Relaxed structures from a DFT study of Al on Ir's site at the 1/2⟨110⟩ edge dislocation in Ir (Fm-3m)

They can include metastable forms and reference structures, such as a clean host or a free molecule. Learned potentials proposed many of the starting structures, and made any amorphous part.

The defect in the dipole's cell (AlIr743), relaxed in PBEsol with the first 504 atoms held:
744
Lattice="42.242 0 0 0.0701 26.5451 2.3458 0 0 9.383" pbc="T T T"
Ir 19.674 1.133 0.743
Ir 2.668 1.22 0.73
Ir 16.853 1.278 0.72
Ir 5.489 1.352 0.706
Ir 8.315 1.439 0.677
Ir 11.181 1.449 0.669
Ir 14.026 1.4 0.69
Ir 28.224 7.383 0.734
Ir 30.926 7.353 0.733
Ir 33.63 7.372 0.733
Ir 36.332 7.435 0.734
Ir 25.526 7.457 0.736
Ir 39.026 7.532 0.736
Ir 22.84 7.565 0.741
Ir 41.702 7.654 0.747
Ir 33.708 0.748 0.805
Ir 36.507 0.834 0.788
Ir 39.303 0.955 0.769
Ir 42.103 1.085 0.75
Ir 20.177 7.7 0.76
Ir 2.107 7.796 0.775
Ir 17.555 7.863 0.803
Ir 4.707 7.96 0.83
Ir 7.276 8.044 0.896
Ir 9.841 8.022 0.949
Ir 12.414 8.031 0.931
Ir 14.977 8.009 0.867
Ir 6.8 3.602 1.431
Ir 9.733 3.622 1.377
Ir 12.665 3.618 1.392
Ir 26.747 3.003 1.547
Ir 23.969 3.109 1.533
Ir 37.836 3.08 1.538
Ir 21.181 3.238 1.515
Ir 40.616 3.198 1.523
Ir 1.162 3.329 1.503
Ir 18.383 3.382 1.49
Ir 3.962 3.468 1.474
Ir 15.565 3.534 1.456
Ir 34.949 9.616 1.505
Ir 37.622 9.698 1.511
Ir 40.283 9.813 1.522
Ir 0.686 9.95 1.541
Ir 40.096 16.521 1.542
Ir 29.52 2.937 1.554
Ir 32.292 2.931 1.555
Ir 35.063 2.984 1.55
Ir 18.97 10.005 1.554
Ir 3.313 10.1 1.57
Ir 5.931 10.223 1.606
Ir 13.737 10.248 1.623
Ir 16.351 10.158 1.589
Ir 8.541 10.271 1.633
Ir 11.137 10.272 1.638
Ir 0.492 16.664 1.564
Ir 3.149 16.787 1.577
Ir 5.818 16.881 1.584
Ir 8.494 16.936 1.588
Ir 11.169 16.945 1.59
Ir 13.844 16.908 1.586
Ir 8.284 5.759 2.011
Ir 11.192 5.761 1.983
Ir 14.15 5.728 2.069
Ir 17.116 5.632 2.23
Ir 5.264 5.703 2.182
Ir 30.916 5.138 2.314
Ir 25.435 5.249 2.306
Ir 28.178 5.171 2.312
Ir 33.652 5.159 2.313
Ir 36.393 5.227 2.308
Ir 39.138 5.327 2.3
Ir 22.684 5.359 2.296
Ir 41.892 5.447 2.288
Ir 19.923 5.49 2.277
Ir 2.424 5.579 2.26
Ir 36.253 11.873 2.282
Ir 38.904 11.98 2.296
Ir 41.544 12.115 2.315
Ir 1.937 12.261 2.339
Ir 38.68 18.671 2.3
Ir 41.312 18.822 2.337
Ir 40.864 25.39 2.347
Ir 1.424 25.523 2.329
Ir 4.221 25.648 2.309
Ir 18.241 25.573 2.321
Ir 7.017 25.749 2.291
Ir 15.44 25.696 2.301
Ir 9.823 25.798 2.282
Ir 12.638 25.779 2.285
Ir 17.726 12.317 2.352
Ir 4.569 12.395 2.368
Ir 15.094 12.433 2.383
Ir 7.204 12.476 2.398
Ir 9.835 12.503 2.415
Ir 12.462 12.49 2.409
Ir 1.739 18.95 2.353
Ir 4.428 19.056 2.357
Ir 7.128 19.131 2.358
Ir 15.235 19.091 2.356
Ir 9.832 19.166 2.358
Ir 12.534 19.152 2.358
Ir 38.052 25.254 2.368
Ir 6.901 1.404 3.036
Ir 12.611 1.437 3.022
Ir 9.741 1.451 3.015
Ir 35.109 0.785 3.143
Ir 37.904 0.892 3.124
Ir 40.702 1.019 3.105
Ir 21.08 1.062 3.099
Ir 1.263 1.153 3.086
Ir 18.266 1.205 3.077
Ir 4.078 1.289 3.065
Ir 15.44 1.345 3.052
Ir 26.874 7.415 3.08
Ir 29.575 7.362 3.079
Ir 32.278 7.357 3.079
Ir 34.981 7.399 3.079
Ir 24.181 7.507 3.083
Ir 37.68 7.48 3.08
Ir 21.505 7.63 3.094
Ir 40.367 7.59 3.086
Ir 0.788 7.722 3.104
Ir 18.86 7.777 3.123
Ir 3.413 7.877 3.145
Ir 37.529 14.145 3.074
Ir 40.161 14.284 3.102
Ir 0.554 14.429 3.126
Ir 3.196 14.561 3.144
Ir 16.465 14.604 3.149
Ir 0.226 21.094 3.146
Ir 2.979 21.211 3.135
Ir 5.723 21.307 3.128
Ir 13.938 21.339 3.125
Ir 8.463 21.368 3.123
Ir 11.2 21.38 3.123
Ir 16.264 7.949 3.179
Ir 5.994 8.019 3.209
Ir 13.695 8.034 3.247
Ir 5.849 14.661 3.157
Ir 8.505 14.715 3.168
Ir 11.159 14.723 3.171
Ir 13.813 14.687 3.163
Ir 39.701 20.963 3.17
Ir 8.557 8.041 3.273
Ir 11.129 8.018 3.297
Ir 8.262 3.624 3.741
Ir 11.193 3.619 3.722
Ir 19.783 3.308 3.849
Ir 2.56 3.398 3.836
Ir 5.374 3.54 3.803
Ir 16.979 3.456 3.82
Ir 14.134 3.597 3.773
Ir 33.611 9.59 3.849
Ir 30.906 2.926 3.9
Ir 28.134 2.964 3.897
Ir 33.677 2.951 3.899
Ir 36.449 3.028 3.89
Ir 25.36 3.052 3.886
Ir 39.225 3.137 3.877
Ir 22.576 3.172 3.871
Ir 42.009 3.262 3.859
Ir 36.286 9.652 3.853
Ir 38.954 9.752 3.861
Ir 20.285 9.927 3.886
Ir 41.608 9.879 3.876
Ir 2.001 10.024 3.9
Ir 17.659 10.085 3.916
Ir 4.623 10.17 3.934
Ir 38.783 16.446 3.872
Ir 41.413 16.594 3.9
Ir 1.818 16.728 3.917
Ir 4.482 16.838 3.927
Ir 7.156 16.914 3.933
Ir 9.832 16.946 3.935
Ir 12.507 16.933 3.934
Ir 15.18 16.873 3.929
Ir 40.962 23.214 3.93
Ir 1.507 23.342 3.911
Ir 4.286 23.459 3.897
Ir 7.058 23.548 3.886
Ir 15.374 23.501 3.892
Ir 9.83 23.593 3.882
Ir 12.601 23.575 3.884
Ir 15.043 10.213 3.953
Ir 7.238 10.257 3.968
Ir 9.84 10.274 3.984
Ir 12.435 10.265 3.979
Ir 38.165 23.075 3.957
Ir 9.744 5.763 4.33
Ir 6.777 5.737 4.43
Ir 12.648 5.752 4.35
Ir 15.676 5.691 4.517
Ir 24.061 5.301 4.647
Ir 37.765 5.274 4.65
Ir 21.305 5.423 4.634
Ir 40.514 5.385 4.641
Ir 1.031 5.513 4.623
Ir 3.833 5.646 4.58
Ir 18.526 5.561 4.604
Ir 37.58 11.921 4.634
Ir 5.619 25.703 4.646
Ir 14.04 25.745 4.637
Ir 8.418 25.781 4.63
Ir 11.232 25.798 4.628
Ir 29.547 5.148 4.66
Ir 32.284 5.142 4.66
Ir 26.807 5.205 4.655
Ir 35.022 5.188 4.657
Ir 40.225 12.045 4.651
Ir 0.62 12.187 4.672
Ir 3.253 12.332 4.699
Ir 5.886 12.443 4.729
Ir 16.41 12.382 4.713
Ir 13.778 12.468 4.744
Ir 39.99 18.75 4.668
Ir 0.401 18.888 4.692
Ir 3.081 19.006 4.701
Ir 5.777 19.098 4.703
Ir 13.885 19.127 4.703
Ir 8.48 19.154 4.704
Ir 11.183 19.165 4.704
Ir 36.641 25.188 4.726
Ir 39.46 25.323 4.703
Ir 42.266 25.457 4.684
Ir 2.823 25.587 4.665
Ir 16.84 25.638 4.656
Ir 8.52 12.495 4.755
Ir 11.148 12.501 4.761
Ir 19.675 1.132 5.434
Ir 42.103 1.085 5.442
Ir 2.668 1.22 5.422
Ir 16.853 1.279 5.411
Ir 5.489 1.353 5.398
Ir 8.315 1.439 5.369
Ir 11.181 1.449 5.36
Ir 14.027 1.4 5.381
Ir 28.224 7.383 5.425
Ir 30.926 7.353 5.424
Ir 33.63 7.372 5.425
Ir 36.332 7.435 5.425
Ir 25.526 7.457 5.427
Ir 39.026 7.532 5.428
Ir 22.84 7.565 5.433
Ir 41.702 7.653 5.439
Ir 38.845 14.211 5.434
Ir 33.708 0.748 5.496
Ir 36.507 0.834 5.479
Ir 39.303 0.955 5.46
Ir 20.177 7.7 5.451
Ir 2.107 7.796 5.467
Ir 17.555 7.863 5.494
Ir 4.706 7.96 5.521
Ir 41.478 14.357 5.46
Ir 1.874 14.498 5.481
Ir 4.521 14.617 5.497
Ir 7.177 14.694 5.509
Ir 9.832 14.725 5.517
Ir 12.485 14.711 5.514
Ir 15.139 14.652 5.502
Ir 38.296 20.897 5.538
Ir 41.089 21.03 5.501
Ir 1.604 21.155 5.486
Ir 4.352 21.263 5.477
Ir 7.094 21.343 5.471
Ir 15.309 21.3 5.474
Ir 9.832 21.38 5.468
Ir 12.568 21.366 5.469
Ir 7.276 8.044 5.588
Ir 9.841 8.022 5.641
Ir 12.414 8.031 5.622
Ir 14.977 8.009 5.559
Ir 15.564 3.534 6.148
Ir 6.8 3.602 6.122
Ir 9.733 3.622 6.068
Ir 12.665 3.618 6.084
Ir 29.52 2.937 6.245
Ir 32.292 2.931 6.246
Ir 26.747 3.003 6.238
Ir 35.063 2.984 6.241
Ir 23.969 3.109 6.225
Ir 37.836 3.08 6.229
Ir 21.181 3.238 6.207
Ir 40.616 3.198 6.214
Ir 1.162 3.329 6.194
Ir 18.384 3.381 6.181
Ir 3.962 3.468 6.166
Ir 34.949 9.616 6.197
Ir 37.622 9.698 6.203
Ir 40.283 9.813 6.213
Ir 0.686 9.95 6.232
Ir 18.97 10.005 6.245
Ir 40.096 16.521 6.234
Ir 2.897 23.403 6.249
Ir 16.763 23.449 6.244
Ir 5.673 23.508 6.236
Ir 13.988 23.544 6.232
Ir 8.444 23.577 6.229
Ir 11.215 23.592 6.228
Ir 3.313 10.1 6.262
Ir 5.931 10.223 6.298
Ir 13.737 10.248 6.314
Ir 16.351 10.158 6.28
Ir 8.541 10.271 6.324
Ir 11.137 10.272 6.33
Ir 0.492 16.664 6.256
Ir 3.149 16.787 6.269
Ir 5.818 16.881 6.276
Ir 8.494 16.936 6.28
Ir 11.169 16.945 6.281
Ir 13.844 16.908 6.277
Ir 39.565 23.145 6.288
Ir 0.115 23.28 6.266
Ir 8.284 5.759 6.702
Ir 11.192 5.761 6.675
Ir 14.15 5.728 6.76
Ir 17.116 5.632 6.922
Ir 5.264 5.703 6.873
Ir 30.916 5.138 7.006
Ir 25.435 5.249 6.998
Ir 28.178 5.17 7.004
Ir 33.652 5.159 7.005
Ir 36.393 5.227 7
Ir 39.138 5.327 6.992
Ir 22.684 5.359 6.987
Ir 41.892 5.447 6.98
Ir 19.923 5.49 6.968
Ir 2.424 5.579 6.952
Ir 36.253 11.873 6.973
Ir 38.904 11.98 6.988
Ir 41.544 12.115 7.006
Ir 1.936 12.261 7.031
Ir 17.726 12.317 7.043
Ir 38.68 18.671 6.992
Ir 41.312 18.822 7.029
Ir 1.739 18.95 7.044
Ir 4.428 19.056 7.048
Ir 7.128 19.131 7.049
Ir 15.235 19.091 7.048
Ir 9.832 19.166 7.05
Ir 12.534 19.152 7.049
Ir 40.864 25.39 7.039
Ir 1.424 25.523 7.02
Ir 4.221 25.648 7.001
Ir 18.241 25.573 7.013
Ir 7.017 25.749 6.983
Ir 15.441 25.696 6.992
Ir 9.823 25.798 6.973
Ir 12.638 25.779 6.977
Ir 4.569 12.395 7.059
Ir 15.094 12.433 7.075
Ir 7.204 12.476 7.089
Ir 9.835 12.503 7.106
Ir 12.462 12.49 7.101
Ir 38.052 25.254 7.06
Ir 15.44 1.345 7.743
Ir 6.901 1.405 7.728
Ir 12.611 1.437 7.714
Ir 9.741 1.451 7.706
Ir 35.109 0.785 7.834
Ir 37.904 0.892 7.816
Ir 40.702 1.019 7.797
Ir 21.08 1.062 7.791
Ir 1.264 1.153 7.778
Ir 18.266 1.205 7.769
Ir 4.078 1.289 7.756
Ir 26.874 7.415 7.772
Ir 29.575 7.362 7.77
Ir 32.278 7.357 7.77
Ir 34.981 7.399 7.771
Ir 24.181 7.507 7.775
Ir 37.68 7.48 7.772
Ir 21.505 7.63 7.786
Ir 40.367 7.59 7.777
Ir 0.788 7.722 7.796
Ir 18.86 7.777 7.815
Ir 3.413 7.877 7.837
Ir 37.529 14.145 7.766
Ir 40.161 14.284 7.794
Ir 0.554 14.429 7.817
Ir 3.196 14.561 7.835
Ir 16.465 14.604 7.841
Ir 5.849 14.661 7.849
Ir 0.226 21.094 7.838
Ir 2.979 21.211 7.827
Ir 5.723 21.307 7.819
Ir 13.938 21.339 7.817
Ir 8.463 21.368 7.815
Ir 11.2 21.38 7.814
Ir 16.264 7.949 7.87
Ir 5.994 8.019 7.9
Ir 13.695 8.034 7.938
Ir 8.505 14.715 7.86
Ir 11.159 14.723 7.863
Ir 13.813 14.687 7.855
Ir 39.701 20.963 7.862
Ir 8.558 8.041 7.964
Ir 11.129 8.018 7.988
Ir 8.262 3.625 8.433
Ir 11.194 3.619 8.413
Ir 19.783 3.308 8.541
Ir 2.56 3.398 8.527
Ir 5.374 3.54 8.494
Ir 16.979 3.456 8.511
Ir 14.134 3.597 8.465
Ir 33.611 9.59 8.54
Ir 36.286 9.652 8.545
Ir 30.906 2.926 8.592
Ir 28.134 2.964 8.589
Ir 33.677 2.951 8.591
Ir 36.449 3.028 8.582
Ir 25.359 3.052 8.578
Ir 39.225 3.137 8.568
Ir 22.576 3.172 8.562
Ir 42.009 3.262 8.551
Ir 38.954 9.752 8.553
Ir 20.285 9.927 8.577
Ir 41.608 9.879 8.567
Ir 2.001 10.024 8.591
Ir 17.659 10.085 8.608
Ir 4.623 10.17 8.625
Ir 15.043 10.213 8.644
Ir 38.783 16.446 8.564
Ir 41.413 16.594 8.592
Ir 1.818 16.728 8.609
Ir 4.482 16.838 8.619
Ir 7.156 16.914 8.624
Ir 9.832 16.946 8.627
Ir 12.507 16.933 8.625
Ir 15.18 16.873 8.62
Ir 38.165 23.075 8.649
Ir 40.962 23.214 8.622
Ir 1.507 23.342 8.603
Ir 4.286 23.459 8.588
Ir 7.058 23.548 8.577
Ir 15.374 23.501 8.583
Ir 9.83 23.593 8.574
Ir 12.601 23.575 8.575
Ir 7.238 10.257 8.659
Ir 9.84 10.274 8.675
Ir 12.435 10.265 8.671
Ir 9.744 5.764 9.022
Ir 12.648 5.752 9.041
Ir 6.776 5.737 9.122
Ir 15.676 5.691 9.209
Ir 26.807 5.205 9.347
Ir 35.022 5.188 9.348
Ir 24.061 5.301 9.339
Ir 37.765 5.274 9.342
Ir 21.305 5.423 9.326
Ir 40.515 5.385 9.332
Ir 1.031 5.513 9.315
Ir 3.833 5.646 9.271
Ir 18.526 5.561 9.295
Ir 37.58 11.921 9.326
Ir 40.225 12.045 9.342
Ir 16.84 25.638 9.348
Ir 5.619 25.703 9.337
Ir 14.04 25.745 9.329
Ir 8.418 25.781 9.322
Ir 11.232 25.798 9.319
Ir 29.547 5.148 9.351
Ir 32.284 5.142 9.352
Ir 0.62 12.187 9.363
Ir 3.253 12.332 9.39
Ir 5.886 12.443 9.421
Ir 16.41 12.382 9.404
Ir 8.52 12.495 9.446
Ir 13.777 12.468 9.436
Ir 39.99 18.75 9.36
Ir 0.401 18.888 9.384
Ir 3.081 19.006 9.393
Ir 5.777 19.098 9.395
Ir 13.885 19.127 9.395
Ir 8.48 19.154 9.395
Ir 11.183 19.165 9.395
Ir 36.641 25.188 9.417
Ir 39.46 25.323 9.395
Ir 42.266 25.457 9.375
Ir 2.823 25.587 9.356
Ir 11.148 12.501 9.452
Ir 38.845 14.211 10.126
Ir 41.478 14.357 10.152
Ir 1.874 14.498 10.172
Ir 4.521 14.617 10.188
Ir 7.177 14.694 10.201
Ir 9.832 14.725 10.209
Ir 12.485 14.711 10.206
Ir 15.139 14.652 10.194
Ir 38.296 20.897 10.23
Ir 41.089 21.03 10.192
Ir 1.604 21.155 10.178
Ir 4.352 21.263 10.168
Ir 7.094 21.343 10.162
Ir 15.309 21.3 10.166
Ir 9.832 21.38 10.16
Ir 12.568 21.366 10.161
Ir 2.897 23.403 10.941
Ir 16.763 23.449 10.936
Ir 5.673 23.508 10.928
Ir 13.988 23.544 10.924
Ir 8.444 23.577 10.92
Ir 11.215 23.592 10.92
Ir 39.565 23.145 10.979
Ir 0.115 23.28 10.957
Ir 30.896 0.72 0.81
Ir 28.087 0.761 0.803
Ir 25.286 0.859 0.785
Ir 22.488 0.987 0.763
Ir 29.636 16.271 1.446
Ir 32.24 16.256 1.445
Ir 26.925 9.633 1.505
Ir 29.598 9.582 1.501
Ir 32.273 9.577 1.501
Ir 24.257 9.725 1.514
Ir 21.603 9.852 1.529
Ir 27.042 16.295 1.476
Ir 34.85 16.274 1.47
Ir 24.434 16.402 1.511
Ir 37.469 16.373 1.507
Ir 21.811 16.567 1.546
Ir 19.171 16.71 1.569
Ir 16.514 16.827 1.579
Ir 28.349 18.514 2.122
Ir 30.936 18.515 2.117
Ir 33.521 18.476 2.165
Ir 36.09 18.517 2.236
Ir 28.289 11.822 2.268
Ir 30.941 11.798 2.262
Ir 33.596 11.813 2.269
Ir 25.634 11.892 2.283
Ir 22.988 12.014 2.3
Ir 20.355 12.163 2.323
Ir 25.787 18.508 2.294
Ir 23.228 18.711 2.314
Ir 20.593 18.866 2.348
Ir 21.051 25.433 2.342
Ir 17.924 18.994 2.354
Ir 26.698 25.149 2.394
Ir 29.529 25.077 2.417
Ir 32.405 25.077 2.423
Ir 35.231 25.132 2.394
Ir 23.878 25.276 2.36
Ir 29.63 14.032 3.02
Ir 32.258 14.023 3.02
Ir 34.892 14.055 3.041
Ir 26.687 0.803 3.141
Ir 23.887 0.921 3.12
Ir 27.001 14.061 3.052
Ir 24.37 14.174 3.079
Ir 21.739 14.327 3.109
Ir 19.107 14.479 3.132
Ir 19.436 21.14 3.145
Ir 16.684 21.255 3.133
Ir 29.491 0.735 3.154
Ir 32.306 0.728 3.154
Ir 36.879 20.834 3.23
Ir 25.039 20.856 3.233
Ir 22.205 21.002 3.17
Ir 28.03 20.78 3.399
Ir 30.967 20.763 3.448
Ir 33.871 20.767 3.403
Ir 28.261 9.601 3.849
Ir 30.935 9.575 3.846
Ir 25.739 16.328 3.849
Ir 28.349 16.271 3.805
Ir 30.946 16.255 3.79
Ir 33.546 16.255 3.801
Ir 36.161 16.313 3.834
Ir 25.59 9.673 3.856
Ir 22.928 9.786 3.866
Ir 23.12 16.48 3.879
Ir 20.493 16.64 3.907
Ir 17.844 16.772 3.921
Ir 20.947 23.257 3.927
Ir 18.155 23.39 3.907
Ir 29.499 22.905 4.047
Ir 35.337 22.936 3.994
Ir 26.579 22.954 3.995
Ir 23.747 23.106 3.956
Ir 32.424 22.902 4.058
Ir 27.095 18.496 4.548
Ir 29.664 18.51 4.464
Ir 32.242 18.499 4.473
Ir 34.806 18.481 4.545
Ir 29.616 11.804 4.609
Ir 32.269 11.799 4.61
Ir 34.924 11.837 4.62
Ir 24.309 11.947 4.637
Ir 26.961 11.858 4.618
Ir 24.521 18.617 4.628
Ir 37.381 18.587 4.616
Ir 21.67 12.086 4.657
Ir 19.04 12.242 4.683
Ir 21.915 18.791 4.681
Ir 19.263 18.933 4.695
Ir 16.581 19.047 4.702
Ir 25.284 25.211 4.723
Ir 22.459 25.359 4.699
Ir 19.645 25.504 4.678
Ir 28.11 25.101 4.757
Ir 30.962 25.073 4.769
Ir 33.821 25.093 4.756
Ir 28.318 14.043 5.38
Ir 30.946 14.023 5.361
Ir 33.574 14.033 5.375
Ir 25.682 14.112 5.414
Ir 36.211 14.092 5.403
Ir 23.053 14.25 5.439
Ir 30.9 0.724 5.502
Ir 28.087 0.762 5.495
Ir 25.288 0.858 5.476
Ir 22.487 0.989 5.455
Ir 20.425 14.406 5.468
Ir 17.787 14.546 5.487
Ir 23.61 20.929 5.541
Ir 20.818 21.074 5.501
Ir 18.059 21.2 5.485
Ir 26.544 20.811 5.672
Ir 35.395 20.793 5.66
Ir 29.507 20.769 5.774
Ir 32.399 20.758 5.791
Ir 29.652 16.251 6.146
Ir 32.245 16.252 6.14
Ir 26.925 9.635 6.196
Ir 29.599 9.582 6.192
Ir 32.272 9.58 6.193
Ir 24.256 9.725 6.206
Ir 21.605 9.856 6.222
Ir 27.047 16.294 6.17
Ir 34.853 16.274 6.161
Ir 24.433 16.403 6.213
Ir 37.471 16.373 6.199
Ir 21.814 16.567 6.244
Ir 19.172 16.71 6.261
Ir 16.514 16.827 6.271
Ir 25.166 23.022 6.32
Ir 36.758 23.005 6.318
Ir 22.349 23.182 6.286
Ir 19.55 23.326 6.262
Ir 28.035 22.918 6.377
Ir 30.959 22.908 6.405
Ir 33.893 22.9 6.375
Ir 28.387 18.485 6.814
Ir 30.947 18.51 6.802
Ir 25.838 18.533 6.941
Ir 33.525 18.479 6.853
Ir 36.092 18.519 6.927
Ir 28.287 11.821 6.96
Ir 30.938 11.805 6.956
Ir 33.595 11.814 6.961
Ir 25.636 11.889 6.976
Ir 22.991 12.022 6.994
Ir 20.355 12.164 7.015
Ir 23.251 18.714 7.007
Ir 20.6 18.866 7.031
Ir 17.928 18.994 7.046
Ir 21.052 25.432 7.033
Ir 26.694 25.148 7.085
Ir 29.532 25.085 7.113
Ir 32.399 25.075 7.11
Ir 35.232 25.132 7.087
Ir 23.873 25.282 7.057
Ir 29.634 14.024 7.714
Ir 32.259 14.026 7.713
Ir 27.001 14.077 7.739
Ir 34.892 14.056 7.733
Ir 29.49 0.734 7.845
Ir 32.308 0.73 7.847
Ir 26.687 0.804 7.833
Ir 23.889 0.92 7.811
Ir 24.365 14.164 7.768
Ir 21.74 14.33 7.802
Ir 19.108 14.479 7.823
Ir 19.439 21.139 7.837
Ir 16.684 21.254 7.825
Ir 25.028 20.849 7.915
Ir 36.881 20.834 7.922
Ir 22.208 21.001 7.863
Ir 28.106 20.774 8.103
Ir 30.943 20.76 8.139
Ir 33.874 20.769 8.093
Ir 28.261 9.602 8.54
Ir 30.935 9.575 8.537
Ir 25.59 9.673 8.547
Ir 25.743 16.323 8.538
Ir 28.339 16.278 8.498
Ir 30.939 16.263 8.483
Ir 33.544 16.254 8.492
Ir 36.16 16.316 8.526
Ir 22.928 9.785 8.557
Ir 23.131 16.493 8.573
Ir 20.496 16.639 8.596
Ir 17.846 16.774 8.613
Ir 23.756 23.104 8.649
Ir 20.95 23.256 8.619
Ir 18.157 23.39 8.599
Ir 26.593 22.933 8.687
Ir 32.412 22.899 8.743
Ir 35.341 22.936 8.686
Ir 29.524 22.925 8.759
Al 27.098 18.538 9.211
Ir 29.615 18.526 9.165
Ir 32.227 18.497 9.167
Ir 34.791 18.482 9.234
Ir 29.614 11.804 9.302
Ir 32.268 11.8 9.302
Ir 34.923 11.838 9.312
Ir 24.31 11.947 9.33
Ir 26.96 11.858 9.313
Ir 21.669 12.085 9.349
Ir 24.592 18.629 9.336
Ir 37.376 18.588 9.307
Ir 19.039 12.241 9.374
Ir 21.931 18.794 9.37
Ir 19.281 18.933 9.388
Ir 16.587 19.047 9.393
Ir 28.105 25.103 9.445
Ir 33.819 25.091 9.445
Ir 25.288 25.208 9.412
Ir 22.459 25.359 9.39
Ir 19.647 25.503 9.369
Ir 30.971 25.08 9.465
Ir 28.316 14.046 10.069
Ir 30.942 14.028 10.054
Ir 33.573 14.035 10.067
Ir 25.686 14.117 10.1
Ir 36.21 14.093 10.095
Ir 23.055 14.249 10.129
Ir 20.426 14.405 10.159
Ir 17.788 14.546 10.179
Ir 23.61 20.928 10.232
Ir 20.82 21.075 10.192
Ir 18.059 21.199 10.175
Ir 26.501 20.766 10.344
Ir 35.394 20.793 10.351
Ir 29.523 20.777 10.483
Ir 32.407 20.756 10.476
Ir 25.164 23.025 11.01
Ir 36.757 23.004 11.01
Ir 22.347 23.182 10.978
Ir 19.55 23.326 10.954
Ir 28.015 22.905 11.054
Ir 30.98 22.909 11.104
Ir 33.889 22.9 11.062
